Relaxed point defects in MgSn2O3 (Pnma)

Each is one defect in a periodic cell, named by the atoms that it adds and removes. Nearby atoms may have rearranged, and its site needn't be the most stable one. Unless it was free, the lattice is the bulk crystal's, which may come from another functional.

Sn in place of one O atom (Mg16O47Sn33, charge -2), loosely relaxed in r2SCAN:
96
Lattice="6.2958 -7.2416 0 6.2958 7.2416 0 0 0 16.4862" pbc="T T T"
Sn 7.811 -0.934 0.124
Sn 7.808 2.726 0.126
O 0.933 0.897 0.522
O 6.894 -2.791 0.825
O 6.891 4.583 0.826
O 6.873 0.894 0.855
O 8.692 -4.422 1.911
O 2.399 -1.032 1.91
Mg 2.107 0.893 2.249
O 8.212 -0.954 2.278
O 8.209 2.746 2.277
Sn 4.341 -1.087 2.708
Sn 4.341 2.872 2.706
Sn 4.003 -4.557 2.787
Mg 7.738 -2.846 2.793
Sn 10.302 -0.896 2.784
Mg 7.624 0.896 2.828
Mg 7.739 4.637 2.797
O 3.693 0.894 3.572
Sn 6.324 -6.354 3.76
O 9.686 -2.79 3.871
O 3.384 -2.66 3.876
O 9.437 0.902 3.877
O 6.533 -2.645 4.417
O 6.53 4.433 4.421
O 6.492 0.894 4.469
Mg 4.51 0.894 5.406
Sn 7.146 -0.916 5.528
Sn 7.149 2.702 5.53
Sn 7.105 -4.437 5.611
Mg 4.394 -2.697 5.568
Mg 10.513 0.893 5.614
Mg 4.406 4.486 5.561
Sn 7.11 6.225 5.615
O 4.997 -4.49 6.142
O 11.298 -0.961 6.144
O 5.106 -0.906 6.057
O 5.109 2.692 6.057
O 3.556 0.893 7.339
O 9.895 -2.777 7.474
O 3.598 -2.676 7.479
O 9.929 0.896 7.528
Sn 4.502 -0.865 8.224
Sn 4.5 2.654 8.221
Sn 4.55 -4.5 8.266
Sn 7.872 -2.721 8.33
Sn 10.843 -0.953 8.264
Sn 1.537 0.894 8.286
Sn 7.869 4.512 8.331
Sn 7.906 0.895 8.356
O 2.475 -0.89 9.116
O 2.473 2.68 9.115
O 8.853 -0.909 9.161
O 8.853 2.699 9.161
O 1.028 0.894 10.479
O 7.345 0.895 10.495
O 7.376 -2.721 10.553
O 7.379 4.512 10.554
Mg 7.976 -4.552 11.025
Sn 5.353 -2.718 11.041
Mg 1.684 -0.899 11.026
Sn 5.32 0.896 11.027
Sn 11.602 0.895 10.997
Sn 5.355 4.506 11.042
Mg 8.007 -0.901 11.055
Mg 8.008 2.69 11.055
O 6 -4.556 12.083
O 6.031 -0.895 12.094
O 6.033 2.684 12.095
O 6.001 6.346 12.082
O 2.887 -0.895 12.615
O 2.884 2.684 12.613
O 9.198 -0.836 12.653
O 9.199 2.624 12.653
Mg 4.881 -4.563 13.706
Sn 8.55 -2.727 13.678
Mg 4.942 -0.923 13.732
Mg 11.176 -0.89 13.706
Sn 2.276 0.895 13.706
Mg 4.946 2.713 13.734
Sn 8.549 4.514 13.677
Sn 8.529 0.894 13.795
O 4.283 -2.735 14.191
O 4.31 0.895 14.237
O 4.283 4.523 14.189
O 10.556 0.895 14.344
O 5.827 -4.523 15.563
O 5.804 -0.921 15.623
O 5.804 2.708 15.624
O 5.824 6.313 15.562
Sn 7.929 -4.419 16.339
Sn 1.628 -1.031 16.343
Sn 4.88 -2.768 16.41
Sn 4.893 0.894 16.399
Sn 11.34 0.895 16.444
Sn 4.881 4.558 16.408

Sn in place of one O atom (Mg16O47Sn33, charge -4), loosely relaxed in r2SCAN:
96
Lattice="6.2958 -7.2416 0 6.2958 7.2416 0 0 0 16.4862" pbc="T T T"
Sn 7.664 -1.059 0.041
Sn 1.357 -0.697 0.026
Sn 7.744 2.791 0
O 6.659 -2.921 0.67
O 6.833 0.922 0.699
O 6.846 4.549 0.808
Sn 11.558 0.089 2.034
O 8.241 -4.551 2.24
O 2.097 -0.823 2.198
O 8.231 2.69 2.242
O 7.83 -1.048 2.267
Mg 7.125 -2.914 2.604
Mg 7.299 0.926 2.611
Sn 4.018 2.744 2.626
Mg 7.677 4.597 2.746
Sn 3.998 -4.474 2.812
Sn 4.094 -0.934 2.766
Mg 1.576 0.913 3.053
Sn 9.517 -0.952 3.58
O 3.504 0.935 3.83
O 9.877 -2.995 3.978
O 3.325 -2.464 3.963
O 6.581 -2.781 4.497
O 6.64 0.923 4.469
O 6.7 4.483 4.485
O 9.641 1.928 4.553
O 6.767 -6.246 4.7
Mg 4.651 0.933 5.449
Mg 4.58 -2.781 5.491
Sn 7.517 2.631 5.512
Mg 4.812 4.437 5.509
Sn 1.048 -0.962 5.617
Sn 7.28 -0.926 5.59
Mg 11.054 1.046 5.595
Sn 7.427 -4.425 5.668
O 5.145 -0.912 5.973
O 11.575 -0.902 6.032
O 5.328 2.652 6.116
O 5.441 -4.439 6.287
O 3.753 -2.729 7.429
O 10.118 -2.737 7.409
O 3.715 0.906 7.388
O 10.17 0.923 7.49
Sn 4.654 -0.893 8.126
Sn 11.031 -0.924 8.216
Sn 4.712 2.668 8.169
Sn 4.746 -4.491 8.321
Sn 8.071 -2.709 8.297
Sn 8.091 0.91 8.301
Sn 8.035 4.489 8.285
Sn 1.71 0.913 8.403
O 2.633 -0.907 9.117
O 8.998 -0.91 9.108
O 8.98 2.716 9.137
O 2.664 2.697 9.154
O 7.436 -2.665 10.405
O 7.435 4.461 10.393
O 7.478 0.892 10.479
O 1.146 0.893 10.574
Sn 5.399 -2.661 10.917
Sn 5.393 4.449 10.873
Mg 8.009 -4.491 11.002
Mg 1.717 -0.961 10.997
Mg 8.097 -0.919 11.025
Sn 5.436 0.895 10.961
Mg 8.091 2.709 11.033
Sn 11.627 0.888 11.16
O 6.094 6.148 11.945
O 6.09 -4.374 11.973
O 6.055 2.699 12.041
O 6.075 -0.888 12.057
O 9.229 -1.082 12.611
O 2.912 -0.908 12.586
O 2.896 2.686 12.586
O 9.231 2.855 12.625
O 10.93 0.875 13.231
Mg 11.191 -1.066 13.509
Mg 4.919 -4.457 13.564
Sn 2.245 0.89 13.617
Mg 4.942 -0.904 13.68
Sn 8.743 0.861 13.652
Mg 4.916 2.706 13.671
Sn 8.519 4.583 13.743
Sn 8.479 -2.827 13.764
O 4.289 -2.688 14.2
O 4.272 0.897 14.184
O 4.212 4.448 14.229
O 5.63 6.359 15.373
O 5.482 -4.735 15.533
O 5.707 -0.915 15.612
O 5.76 2.723 15.559
Sn 10.628 0.748 16.043
Sn 7.613 -4.785 16.395
Sn 4.656 -2.786 16.365
Sn 4.806 0.926 16.353
Sn 4.796 4.574 16.414

Sn in place of one O atom (Mg16O47Sn33, charge +3, atomic moments summing to 0.6 μB), loosely relaxed in r2SCAN:
96
Lattice="6.2958 -7.2416 0 6.2958 7.2416 0 0 0 16.4862" pbc="T T T"
Sn 7.715 -0.904 0.066
Sn 7.715 2.707 0.066
O 6.845 -2.773 0.859
O 6.786 0.902 0.859
O 6.843 4.577 0.858
O 7.011 -6.34 1.079
O 8.65 -4.407 2.117
O 2.356 -1.031 2.115
Mg 2.547 0.901 2.062
O 8.252 -0.906 2.255
O 8.25 2.712 2.255
Mg 7.727 -2.768 2.783
Sn 4.352 -1.125 2.822
Sn 10.238 -0.876 2.766
Mg 7.562 0.902 2.778
Sn 10.236 2.682 2.764
Sn 4.352 2.93 2.822
Mg 7.727 4.574 2.782
Sn 6.308 -6.337 3.149
O 3.721 0.901 3.654
O 3.484 -2.834 3.877
O 9.779 -2.602 3.877
O 9.623 0.903 3.883
O 6.628 -2.701 4.468
O 6.57 0.902 4.476
O 6.628 4.506 4.468
Mg 4.561 0.903 5.449
Sn 7.183 -4.441 5.556
Mg 4.544 -2.78 5.553
Sn 0.887 -0.995 5.555
Sn 7.2 -0.879 5.558
Sn 7.199 2.684 5.558
Mg 4.542 4.585 5.553
Mg 10.43 0.903 5.684
O 5.147 -4.646 5.982
O 5.159 -0.933 6.001
O 11.442 -0.791 5.982
O 5.157 2.739 6
O 3.701 -2.735 7.409
O 9.996 -2.702 7.409
O 3.713 0.904 7.387
O 9.897 0.902 7.555
Sn 4.633 -0.899 8.189
Sn 4.634 2.705 8.19
Sn 4.563 -4.527 8.284
Sn 7.969 -2.764 8.312
Sn 10.861 -0.911 8.285
Sn 1.682 0.903 8.325
Sn 7.97 4.569 8.313
Sn 7.883 0.902 8.385
O 8.822 -0.959 9.104
O 2.616 -0.904 9.099
O 2.617 2.71 9.099
O 8.821 2.763 9.105
O 7.369 -2.753 10.429
O 7.367 4.557 10.429
O 1.127 0.902 10.48
O 7.412 0.902 10.52
Mg 8.052 -4.529 11.032
Sn 5.358 -2.734 11.004
Mg 1.756 -0.909 11.031
Mg 8.005 -0.946 11.026
Sn 5.376 0.902 11.037
Sn 11.698 0.902 11.007
Mg 8.004 2.75 11.026
Sn 5.356 4.54 11.003
O 6.022 -4.535 12.089
O 6.019 -0.94 12.089
O 6.019 2.746 12.088
O 6.022 6.339 12.089
O 2.883 -0.934 12.683
O 9.148 -0.924 12.661
O 2.883 2.739 12.683
O 9.148 2.73 12.66
Mg 4.86 -4.54 13.69
Sn 8.518 -2.709 13.744
Mg 4.871 -0.93 13.72
Mg 11.155 -0.897 13.69
Sn 2.228 0.902 13.727
Sn 8.453 0.903 13.679
Mg 4.872 2.735 13.72
Sn 8.519 4.513 13.744
O 4.247 -2.748 14.318
O 4.257 0.902 14.298
O 10.474 0.903 14.262
O 4.247 4.552 14.318
O 5.734 -4.598 15.652
O 5.693 -0.932 15.684
O 5.694 2.737 15.684
O 5.733 6.402 15.651
Sn 10.973 0.902 16.32
Sn 4.804 -2.769 16.433
Sn 4.81 0.903 16.402
Sn 4.803 4.573 16.433
Sn 7.775 -4.452 16.455
Sn 1.477 -0.986 16.455

Sn in place of one O atom (Mg16O47Sn33, charge +1, atomic moments summing to 0.6 μB), loosely relaxed in r2SCAN:
96
Lattice="6.2958 -7.2416 0 6.2958 7.2416 0 0 0 16.4862" pbc="T T T"
Sn 7.73 -0.913 0.087
Sn 7.73 2.718 0.087
O 6.845 -2.773 0.85
O 6.795 0.902 0.848
O 0.787 0.902 0.921
O 6.845 4.577 0.85
O 8.652 -4.401 2.076
O 2.356 -1.037 2.075
Mg 2.433 0.902 2.132
O 8.206 -0.908 2.287
O 8.205 2.713 2.287
Sn 3.961 -4.518 2.684
Sn 10.258 -0.92 2.684
Mg 7.705 -2.781 2.788
Sn 4.338 -1.124 2.793
Mg 7.535 0.902 2.766
Sn 4.338 2.929 2.793
Mg 7.704 4.586 2.788
Sn 6.254 -6.338 3.327
O 3.682 0.902 3.66
O 9.753 0.902 3.849
O 3.468 -2.778 3.883
O 9.764 -2.659 3.883
O 6.596 -2.66 4.464
O 6.561 0.902 4.47
O 6.596 4.465 4.465
Mg 4.563 0.902 5.448
Sn 7.18 -4.465 5.502
Sn 0.885 -0.971 5.501
Sn 7.21 -0.889 5.548
Sn 7.21 2.693 5.549
Mg 4.539 -2.764 5.552
Mg 4.54 4.569 5.551
Mg 10.432 0.902 5.695
O 5.127 -4.626 6.029
O 5.173 -0.92 6.032
O 11.424 -0.811 6.028
O 5.173 2.725 6.032
O 3.697 -2.733 7.422
O 9.993 -2.704 7.421
O 3.685 0.903 7.375
O 9.923 0.902 7.57
Sn 4.597 -0.894 8.197
Sn 4.597 2.699 8.197
Sn 4.587 -4.515 8.276
Sn 7.949 -2.731 8.319
Sn 10.883 -0.923 8.275
Sn 1.656 0.902 8.285
Sn 7.95 4.536 8.319
Sn 7.914 0.902 8.399
O 2.58 -0.908 9.094
O 8.861 -0.938 9.146
O 2.58 2.713 9.094
O 8.86 2.742 9.146
O 7.384 -2.74 10.494
O 1.106 0.902 10.47
O 7.398 0.902 10.525
O 7.383 4.544 10.493
Mg 8.046 -4.539 11.018
Sn 5.369 -2.731 11.025
Mg 1.751 -0.899 11.017
Mg 8.017 -0.927 11.044
Sn 5.363 0.902 11.027
Sn 11.681 0.902 11.002
Mg 8.017 2.732 11.044
Sn 5.369 4.535 11.025
O 6.014 -4.552 12.099
O 6.02 -0.917 12.094
O 6.02 2.722 12.094
O 6.014 6.356 12.099
O 2.879 -0.912 12.665
O 9.161 -0.888 12.673
O 2.878 2.717 12.665
O 9.161 2.694 12.672
Mg 4.856 -4.551 13.705
Sn 8.519 -2.716 13.724
Mg 4.88 -0.917 13.716
Mg 11.151 -0.886 13.704
Sn 2.219 0.902 13.724
Sn 8.467 0.903 13.729
Mg 4.88 2.722 13.717
Sn 8.519 4.52 13.723
O 4.254 -2.736 14.266
O 4.249 0.902 14.286
O 10.485 0.902 14.318
O 4.253 4.54 14.266
O 5.742 -4.571 15.634
O 5.729 -0.912 15.648
O 5.73 2.717 15.648
O 5.742 6.376 15.633
Sn 7.794 -4.454 16.44
Sn 4.804 -2.747 16.413
Sn 1.498 -0.984 16.44
Sn 4.815 0.902 16.397
Sn 11.076 0.902 16.396
Sn 4.804 4.552 16.413

Sn in place of one O atom (Mg16O47Sn33, charge -1, atomic moments summing to 0.6 μB), loosely relaxed in r2SCAN:
96
Lattice="6.2958 -7.2416 0 6.2958 7.2416 0 0 0 16.4862" pbc="T T T"
Sn 7.804 -0.923 0.112
Sn 7.803 2.714 0.113
O 0.943 0.894 0.491
O 6.9 -2.778 0.82
O 6.898 4.569 0.822
O 6.866 0.895 0.858
O 8.689 -4.419 1.906
O 2.394 -1.034 1.906
Mg 2.122 0.894 2.187
O 8.249 -0.946 2.272
O 8.249 2.736 2.272
Sn 4.321 -1.064 2.714
Sn 4.321 2.853 2.713
Sn 3.999 -4.549 2.8
Mg 7.745 -2.839 2.781
Sn 10.295 -0.904 2.799
Mg 7.642 0.895 2.821
Mg 7.745 4.629 2.784
O 3.644 0.895 3.595
Sn 6.379 -6.347 3.738
O 9.702 -2.768 3.857
O 3.404 -2.684 3.858
O 9.511 0.895 3.895
O 6.545 -2.656 4.42
O 6.543 4.443 4.423
O 6.503 0.894 4.453
Mg 4.494 0.895 5.413
Sn 7.141 -0.914 5.524
Sn 7.142 2.701 5.526
Sn 7.077 -4.421 5.632
Mg 4.38 -2.691 5.573
Mg 4.387 4.481 5.57
Sn 7.081 6.209 5.633
Mg 10.531 0.894 5.651
O 5.107 -0.904 6.044
O 5.108 2.692 6.046
O 4.982 -4.487 6.142
O 11.281 -0.964 6.143
O 3.561 0.895 7.344
O 9.882 -2.78 7.472
O 3.585 -2.672 7.474
O 9.916 0.894 7.541
Sn 4.499 -0.866 8.216
Sn 4.5 2.657 8.216
Sn 4.528 -4.494 8.274
Sn 7.864 -2.734 8.34
Sn 10.825 -0.959 8.273
Sn 1.543 0.895 8.291
Sn 7.863 4.523 8.342
Sn 7.896 0.894 8.369
O 2.484 -0.887 9.121
O 2.483 2.677 9.12
O 8.831 -0.927 9.153
O 8.83 2.716 9.153
O 7.375 -2.729 10.539
O 1.03 0.895 10.474
O 7.355 0.894 10.498
O 7.376 4.519 10.54
Mg 7.981 -4.556 11.033
Sn 5.354 -2.723 11.042
Mg 1.686 -0.896 11.033
Sn 5.332 0.894 11.032
Sn 11.612 0.894 11.002
Sn 5.355 4.514 11.042
Mg 8.003 -0.907 11.059
Mg 8.003 2.695 11.059
O 6.004 -4.554 12.085
O 6.032 -0.904 12.095
O 6.032 2.693 12.094
O 6.005 6.344 12.086
O 2.889 -0.9 12.625
O 2.888 2.69 12.624
O 9.203 -0.849 12.654
O 9.203 2.637 12.653
Mg 4.884 -4.559 13.708
Sn 8.549 -2.726 13.685
Mg 4.933 -0.926 13.729
Mg 11.179 -0.893 13.708
Sn 2.279 0.895 13.704
Mg 4.934 2.714 13.73
Sn 8.549 4.514 13.685
Sn 8.541 0.895 13.779
O 4.278 -2.736 14.218
O 4.309 0.895 14.244
O 4.278 4.525 14.217
O 10.562 0.895 14.342
O 5.835 -4.517 15.563
O 5.791 -0.922 15.629
O 5.791 2.713 15.629
O 5.835 6.306 15.563
Sn 7.927 -4.41 16.33
Sn 1.631 -1.043 16.33
Sn 4.881 -2.767 16.406
Sn 4.885 0.895 16.393
Sn 11.345 0.895 16.431
Sn 4.881 4.558 16.406

Sn in place of one O atom (Mg16O47Sn33, charge -3, atomic moments summing to 0.6 μB), loosely relaxed in r2SCAN:
96
Lattice="6.2958 -7.2416 0 6.2958 7.2416 0 0 0 16.4862" pbc="T T T"
Sn 7.675 -1.026 0.04
Sn 7.745 2.77 0.001
Sn 1.265 -0.745 0.091
O 6.668 -2.891 0.698
O 6.83 0.911 0.715
O 6.845 4.531 0.799
Sn 11.647 0.171 1.987
O 8.27 -4.551 2.237
O 2.093 -0.826 2.243
O 8.237 2.694 2.233
O 7.914 -1.025 2.285
Mg 7.204 -2.886 2.624
Mg 7.328 0.93 2.624
Sn 4.055 2.746 2.632
Sn 3.997 -4.423 2.818
Sn 4.104 -0.934 2.766
Mg 7.673 4.586 2.76
Mg 1.621 0.928 3.095
Sn 9.622 -0.934 3.568
O 3.535 0.938 3.836
O 9.887 -2.991 3.976
O 3.353 -2.492 3.963
O 6.586 -2.774 4.489
O 6.643 0.911 4.467
O 9.655 1.873 4.502
O 6.701 4.476 4.491
O 6.775 -6.251 4.707
Mg 4.588 -2.77 5.512
Mg 4.662 0.928 5.466
Sn 7.509 2.627 5.517
Mg 4.814 4.431 5.523
Sn 1.054 -0.968 5.622
Sn 7.275 -0.93 5.562
Mg 11.059 1.039 5.596
Sn 7.42 -4.424 5.673
O 5.182 -0.913 5.997
O 11.587 -0.908 6.042
O 5.344 2.646 6.123
O 5.433 -4.438 6.279
O 3.756 -2.723 7.435
O 10.126 -2.741 7.413
O 3.716 0.9 7.387
O 10.177 0.917 7.489
Sn 4.651 -0.892 8.151
Sn 11.046 -0.928 8.219
Sn 4.709 2.664 8.176
Sn 4.744 -4.495 8.32
Sn 8.083 -2.704 8.299
Sn 8.108 0.896 8.301
Sn 8.035 4.49 8.283
Sn 1.705 0.909 8.391
O 2.627 -0.905 9.116
O 9.012 -0.916 9.117
O 2.654 2.702 9.139
O 8.972 2.708 9.125
O 7.431 -2.672 10.4
O 7.432 4.463 10.389
O 7.479 0.886 10.469
O 1.136 0.894 10.564
Sn 5.395 -2.663 10.913
Sn 5.391 4.446 10.868
Mg 8.004 -4.498 10.991
Mg 1.707 -0.958 10.986
Mg 8.088 -0.926 11.019
Sn 5.435 0.889 10.95
Mg 8.08 2.708 11.018
Sn 11.624 0.893 11.146
O 6.079 6.153 11.943
O 6.082 -4.379 11.976
O 6.056 2.694 12.036
O 6.076 -0.894 12.055
O 9.192 -1.118 12.627
O 2.891 -0.915 12.583
O 2.878 2.681 12.585
O 9.2 2.888 12.626
O 10.883 0.878 13.222
Mg 11.164 -1.074 13.495
Mg 4.903 -4.446 13.56
Sn 2.215 0.877 13.626
Sn 8.72 0.872 13.642
Sn 8.476 -2.838 13.748
Mg 4.936 -0.897 13.671
Mg 4.909 2.682 13.656
Sn 8.512 4.589 13.735
O 4.272 -2.672 14.202
O 4.243 0.889 14.192
O 4.203 4.42 14.219
O 5.568 6.345 15.362
O 5.46 -4.696 15.537
O 5.716 -0.911 15.601
O 5.758 2.708 15.553
Sn 10.578 0.768 15.999
Sn 4.652 -2.756 16.359
Sn 4.794 0.917 16.354
Sn 4.771 4.547 16.374
Sn 7.557 -4.738 16.453

Sn in place of one Mg atom (Mg15O48Sn33, charge +2), loosely relaxed in r2SCAN:
96
Lattice="6.2958 -7.2416 0 6.2958 7.2416 0 0 0 16.4862" pbc="T T T"
Sn 7.783 -0.893 0.051
Sn 7.783 2.701 0.052
O 6.876 -2.732 0.846
O 6.849 0.904 0.845
O 6.877 4.541 0.846
O 6.932 -6.337 0.931
O 8.416 -4.502 2.227
O 2.119 -0.931 2.224
O 8.343 -0.893 2.213
O 8.343 2.701 2.213
Sn 4.066 -4.566 2.757
Mg 7.719 -2.686 2.785
Sn 4.218 -1.023 2.751
Sn 10.361 -0.867 2.755
Sn 1.521 0.904 2.804
Mg 7.679 0.904 2.771
Sn 4.219 2.834 2.75
Mg 7.719 4.495 2.786
O 3.437 -2.733 3.811
O 9.734 -2.699 3.811
O 3.406 0.904 3.767
O 9.693 0.904 3.848
O 6.588 -6.34 4.345
O 6.57 -2.709 4.414
O 6.506 0.904 4.383
O 6.57 4.518 4.414
Mg 4.506 -2.736 5.495
Sn 7.166 -0.873 5.498
Mg 4.492 0.904 5.477
Mg 10.736 0.904 5.532
Sn 7.166 2.681 5.498
Mg 4.505 4.545 5.495
Sn 7.195 -4.423 5.589
Sn 0.901 -1.011 5.589
O 5.173 -4.55 6.008
O 5.134 -0.91 5.985
O 11.469 -0.883 6.008
O 5.134 2.718 5.985
O 3.685 -2.73 7.393
O 9.981 -2.704 7.393
O 3.683 0.904 7.389
O 9.959 0.904 7.419
Sn 4.588 -4.531 8.217
Sn 4.604 -0.908 8.181
Sn 10.884 -0.902 8.219
Sn 4.604 2.716 8.182
Sn 7.962 -2.723 8.312
Sn 1.667 0.904 8.315
Sn 7.933 0.904 8.318
Sn 7.961 4.531 8.312
O 2.591 -0.909 9.087
O 8.859 -0.916 9.087
O 2.591 2.717 9.087
O 8.859 2.725 9.088
O 7.399 -2.724 10.446
O 7.4 4.532 10.446
O 1.121 0.904 10.466
O 7.41 0.904 10.47
Mg 8.05 -4.525 11.014
Sn 5.38 -2.721 10.995
Mg 1.754 -0.909 11.014
Mg 8.033 -0.914 11.014
Sn 5.388 0.903 11.003
Sn 11.69 0.903 10.998
Mg 8.033 2.722 11.014
Sn 5.381 4.529 10.996
O 6.037 -4.528 12.077
O 6.04 -0.916 12.072
O 6.04 2.723 12.072
O 6.037 6.336 12.078
O 9.178 2.726 12.65
O 2.898 -0.913 12.652
O 9.177 -0.918 12.651
O 2.898 2.721 12.651
Mg 4.883 -4.533 13.691
Sn 8.545 -2.713 13.715
Mg 4.911 -0.912 13.705
Mg 11.18 -0.902 13.692
Sn 2.262 0.904 13.703
Sn 8.503 0.904 13.702
Mg 4.911 2.719 13.705
Sn 8.544 4.52 13.715
O 4.269 -2.724 14.285
O 4.277 0.904 14.268
O 10.527 0.903 14.266
O 4.269 4.531 14.285
O 5.742 -4.558 15.643
O 5.755 -0.913 15.641
O 5.755 2.72 15.641
O 5.741 6.366 15.644
Sn 7.758 -4.473 16.428
Sn 4.829 -2.709 16.411
Sn 1.465 -0.96 16.427
Sn 4.832 0.904 16.411
Sn 11.037 0.905 16.376
Sn 4.829 4.516 16.412

Sn in place of one Mg atom (Mg15O48Sn33, charge +1, atomic moments summing to 0.8 μB), loosely relaxed in r2SCAN:
96
Lattice="6.2958 -7.2416 0 6.2958 7.2416 0 0 0 16.4862" pbc="T T T"
Sn 7.793 -0.894 0.057
Sn 7.793 2.702 0.058
O 6.98 -6.337 0.662
O 6.888 -2.718 0.839
O 6.865 0.904 0.847
O 6.888 4.526 0.84
O 8.406 -4.524 2.148
O 2.109 -0.909 2.148
O 8.365 -0.896 2.219
O 8.366 2.704 2.22
Sn 4.155 -0.948 2.737
Sn 4.156 2.756 2.736
Sn 4.091 -4.545 2.762
Mg 7.73 -2.708 2.776
Sn 10.386 -0.889 2.762
Sn 1.268 0.904 2.804
Mg 7.708 0.904 2.776
Mg 7.73 4.516 2.776
O 3.428 -2.703 3.803
O 9.724 -2.732 3.803
O 3.339 0.904 3.784
O 9.746 0.904 3.858
O 6.574 -2.709 4.408
O 6.518 0.904 4.378
O 6.575 4.518 4.408
O 6.598 -6.337 4.704
Mg 4.48 -2.708 5.492
Sn 7.163 -0.883 5.49
Mg 4.472 0.904 5.466
Mg 10.841 0.904 5.538
Sn 7.163 2.691 5.489
Mg 4.481 4.516 5.492
Sn 7.197 -4.41 5.653
Sn 0.901 -1.023 5.653
O 5.134 -0.898 5.994
O 5.135 2.707 5.995
O 5.156 -4.489 6.057
O 11.451 -0.944 6.057
O 3.663 -2.707 7.41
O 9.959 -2.726 7.41
O 3.655 0.905 7.385
O 9.992 0.904 7.422
Sn 4.592 -4.514 8.219
Sn 4.586 -0.898 8.187
Sn 10.889 -0.92 8.219
Sn 4.587 2.706 8.187
Sn 7.948 -2.712 8.33
Sn 1.643 0.904 8.325
Sn 7.949 0.904 8.305
Sn 7.948 4.52 8.33
O 2.57 -0.903 9.102
O 8.869 -0.907 9.099
O 2.57 2.711 9.102
O 8.868 2.714 9.099
O 7.403 -2.713 10.473
O 1.1 0.904 10.473
O 7.396 0.904 10.457
O 7.403 4.521 10.473
Mg 8.029 -4.527 11.02
Sn 5.377 -2.712 10.998
Mg 1.734 -0.907 11.019
Mg 8.032 -0.899 11.023
Sn 5.375 0.904 10.997
Sn 11.668 0.903 10.999
Mg 8.032 2.707 11.023
Sn 5.377 4.52 10.998
O 6.029 -4.524 12.068
O 6.038 -0.902 12.071
O 6.038 2.709 12.071
O 6.029 6.332 12.069
O 2.89 -0.902 12.641
O 9.193 -0.898 12.646
O 2.891 2.71 12.64
O 9.193 2.706 12.646
Mg 4.888 -4.52 13.688
Sn 8.538 -2.714 13.701
Mg 4.91 -0.908 13.702
Mg 11.183 -0.914 13.688
Sn 2.259 0.904 13.704
Sn 8.536 0.904 13.725
Mg 4.91 2.715 13.702
Sn 8.538 4.521 13.701
O 4.259 -2.712 14.263
O 4.278 0.904 14.252
O 10.57 0.904 14.262
O 4.259 4.519 14.263
O 5.768 -4.502 15.601
O 5.767 -0.906 15.624
O 5.767 2.714 15.624
O 5.767 6.311 15.601
Sn 7.807 -4.45 16.398
Sn 4.849 -2.706 16.405
Sn 1.51 -0.983 16.399
Sn 4.848 0.904 16.4
Sn 11.155 0.904 16.369
Sn 4.849 4.515 16.405
